Relaxed structures: P-43m Cu3NbS4(100) on I-42m Cu2CdSnS4(001)

2 cells of Cu3NbS4(100) on 2 of Cu2CdSnS4(001), with [011] along [110]; the film is strained by +2.0% and +2.0% in the plane and −0.5% along its normal. The learned potential PET-MAD placed the film on the substrate, for up to three pairs of terminations. DFT then relaxed up to 6 Å on each side of the interface, with the rest of the substrate held and the rest of the film rigid, and the same atoms of each slab alone.

The interface (10 Cd, 44 Cu, 8 Nb, 72 S and 10 Sn atoms), relaxed in r2SCAN+rVV10:
144
Lattice="5.559 5.559 0 -5.559 5.559 0 0 0 60.48" pbc="T T F"
Cu 0.001 2.786 6.684
Cu 0.001 8.345 6.684
S -3.994 4.215 6.763
S 1.565 4.215 6.763
S -1.553 6.904 6.763
S 4.006 6.904 6.763
Sn -2.776 2.78 8.298
Cd -5.557 5.559 8.269
Cd 0.002 5.559 8.269
Sn -2.776 8.339 8.298
S -1.428 4.121 9.825
S -4.121 6.993 9.825
S 1.438 6.993 9.825
S -1.428 9.68 9.825
Cu 0.003 2.775 11
Cu -2.775 5.553 10.997
Cu 2.784 5.553 10.997
Cu 0.003 8.334 11
S -1.342 1.342 12.197
S -4.217 4.217 12.197
S 1.342 4.217 12.197
S -1.342 6.901 12.197
Sn 0 0 13.717
Cd -2.779 2.78 13.717
Cd 2.78 2.78 13.717
Sn 0 5.559 13.717
S 1.342 1.342 15.236
S -1.342 4.217 15.236
S 4.217 4.217 15.236
S 1.342 6.901 15.236
Cu 0 2.78 16.431
Cu -2.78 5.559 16.431
Cu 2.78 5.559 16.431
Cu 0 8.338 16.431
S -1.437 1.437 17.625
S -4.122 4.122 17.625
S 1.437 4.122 17.625
S -1.437 6.996 17.625
Cd 0 0 19.145
Sn -2.779 2.78 19.145
Sn 2.78 2.78 19.145
Cd 0 5.559 19.145
S 1.437 1.437 20.665
S -1.437 4.122 20.665
S 4.122 4.122 20.665
S 1.437 6.996 20.665
Cu 0 2.78 21.859
Cu -2.78 5.559 21.859
Cu 2.78 5.559 21.859
Cu 0 8.338 21.859
S -1.342 1.342 23.053
S -4.217 4.217 23.053
S 1.342 4.217 23.053
S -1.342 6.901 23.053
Sn 0 0 24.573
Cd -2.779 2.78 24.573
Cd 2.779 2.78 24.573
Sn 0 5.559 24.573
S 1.342 1.342 26.093
S -1.342 4.217 26.093
S 4.217 4.217 26.093
S 1.342 6.901 26.093
Cu -0.001 2.778 27.284
Cu -2.781 5.557 27.273
Cu 2.778 5.557 27.28
Cu -0.002 8.336 27.282
S -4.112 4.114 28.461
S 1.436 4.121 28.471
S -1.455 7.004 28.46
S 4.115 6.998 28.471
Sn 2.743 2.749 29.998
Sn -2.755 2.807 29.997
Cd -0.085 5.49 29.953
Cd -5.486 5.625 29.953
S 1.373 6.984 31.411
S -1.385 9.689 31.412
S -1.514 4.176 31.549
S -4.058 6.939 31.55
Cu -0.011 2.773 32.422
Cu 2.774 5.558 32.459
Cu -0.007 8.335 32.625
S 1.391 4.196 33.888
S 4.153 6.921 33.889
S -1.323 7.001 33.945
S 1.305 9.675 33.945
Nb -2.788 5.559 35.009
Cu -0.009 5.591 35.229
Nb 2.771 5.559 35.167
Cu -2.749 8.339 35.209
Cu 2.729 8.338 35.21
Cu -0.009 11.082 35.23
S -1.478 4.237 36.419
S -4.101 6.881 36.418
S 4.1 4.222 36.512
S 1.439 6.895 36.511
Cu -2.788 5.561 37.783
Cu 2.771 5.56 37.854
S -4.125 4.215 39.218
S 1.434 4.215 39.218
S -1.452 6.907 39.216
S 4.107 6.907 39.216
Cu 2.766 2.779 40.542
Nb -2.787 5.559 40.534
Cu -0.006 5.561 40.529
Nb 2.772 5.559 40.534
Cu 5.553 5.561 40.529
Cu 2.766 8.338 40.542
S -1.445 4.219 41.853
S 4.114 4.219 41.853
S -4.136 6.894 41.853
S 1.423 6.894 41.853
Cu -2.789 5.558 43.242
Cu 2.77 5.558 43.242
S -4.125 4.215 44.636
S 1.434 4.215 44.636
S -1.452 6.907 44.634
S 4.107 6.907 44.634
Cu -0.006 5.561 45.947
Cu 5.553 5.561 45.947
Cu 2.766 2.779 45.96
Nb -2.787 5.559 45.952
Nb 2.772 5.559 45.952
Cu 2.766 8.338 45.96
S -1.445 4.219 47.271
S 4.114 4.219 47.271
S -4.136 6.894 47.271
S 1.423 6.894 47.271
Cu -2.794 5.553 48.623
Cu 2.767 5.555 48.7
S -4.128 4.214 49.993
S -1.453 6.893 49.988
S 1.446 4.229 50.097
S 4.093 6.878 50.097
Nb -2.787 5.552 51.295
Cu -0.002 5.625 51.319
Cu -2.724 8.336 51.327
Cu 2.703 8.328 51.327
Cu -0.011 11.051 51.327
Nb 2.771 5.551 51.481
S -4.144 6.905 52.646
S 1.365 6.954 52.629
S -1.383 9.704 52.628
S -1.437 4.198 52.65
Cu -2.799 5.543 53.812

The strained slab of P-43m Cu3NbS4(100) alone (24 Cu, 8 Nb and 32 S atoms), relaxed in r2SCAN+rVV10:
64
Lattice="5.559 5.559 0 -5.559 5.559 0 0 0 34.56" pbc="T T F"
Cu 2.77 5.562 6.71
S 1.423 4.213 7.868
S 4.118 6.909 7.868
S -1.381 6.968 7.896
S 1.363 9.713 7.896
Nb -2.789 5.561 9.047
Cu -0.013 5.631 9.205
Nb 2.771 5.561 9.239
Cu -2.718 8.336 9.205
Cu 2.698 8.345 9.206
Cu -0.004 11.048 9.206
S -1.461 4.234 10.434
S -4.117 6.888 10.434
S 4.116 4.215 10.54
S 1.424 6.906 10.54
Cu -2.789 5.561 11.819
Cu 2.77 5.561 11.896
S -4.126 4.215 13.255
S 1.433 4.215 13.255
S -1.453 6.907 13.254
S 4.106 6.907 13.254
Cu 2.765 2.779 14.58
Nb -2.788 5.56 14.572
Cu -0.007 5.561 14.566
Nb 2.771 5.56 14.572
Cu 5.552 5.561 14.566
Cu 2.765 8.338 14.58
S -1.446 4.22 15.89
S 4.113 4.22 15.89
S -4.137 6.895 15.89
S 1.422 6.895 15.89
Cu -2.79 5.559 17.28
Cu 2.769 5.559 17.28
S -4.126 4.215 18.673
S 1.433 4.215 18.673
S -1.453 6.907 18.672
S 4.106 6.907 18.672
Cu 2.765 2.779 19.998
Nb -2.788 5.56 19.99
Cu -0.007 5.561 19.984
Nb 2.771 5.56 19.99
Cu 5.552 5.561 19.984
Cu 2.765 8.338 19.998
S -1.446 4.22 21.308
S 4.113 4.22 21.308
S -4.137 6.895 21.308
S 1.422 6.895 21.308
Cu -2.795 5.554 22.661
Cu 2.766 5.556 22.737
S -4.129 4.215 24.03
S -1.454 6.894 24.025
S 1.444 4.229 24.134
S 4.092 6.878 24.134
Nb -2.788 5.552 25.333
Cu -0.003 5.626 25.357
Cu -2.725 8.336 25.365
Cu 2.702 8.328 25.365
Cu -0.013 11.051 25.365
Nb 2.77 5.552 25.519
S -1.438 4.199 26.688
S -4.145 6.906 26.683
S 1.364 6.954 26.666
S -1.384 9.704 26.665
Cu -2.8 5.544 27.85
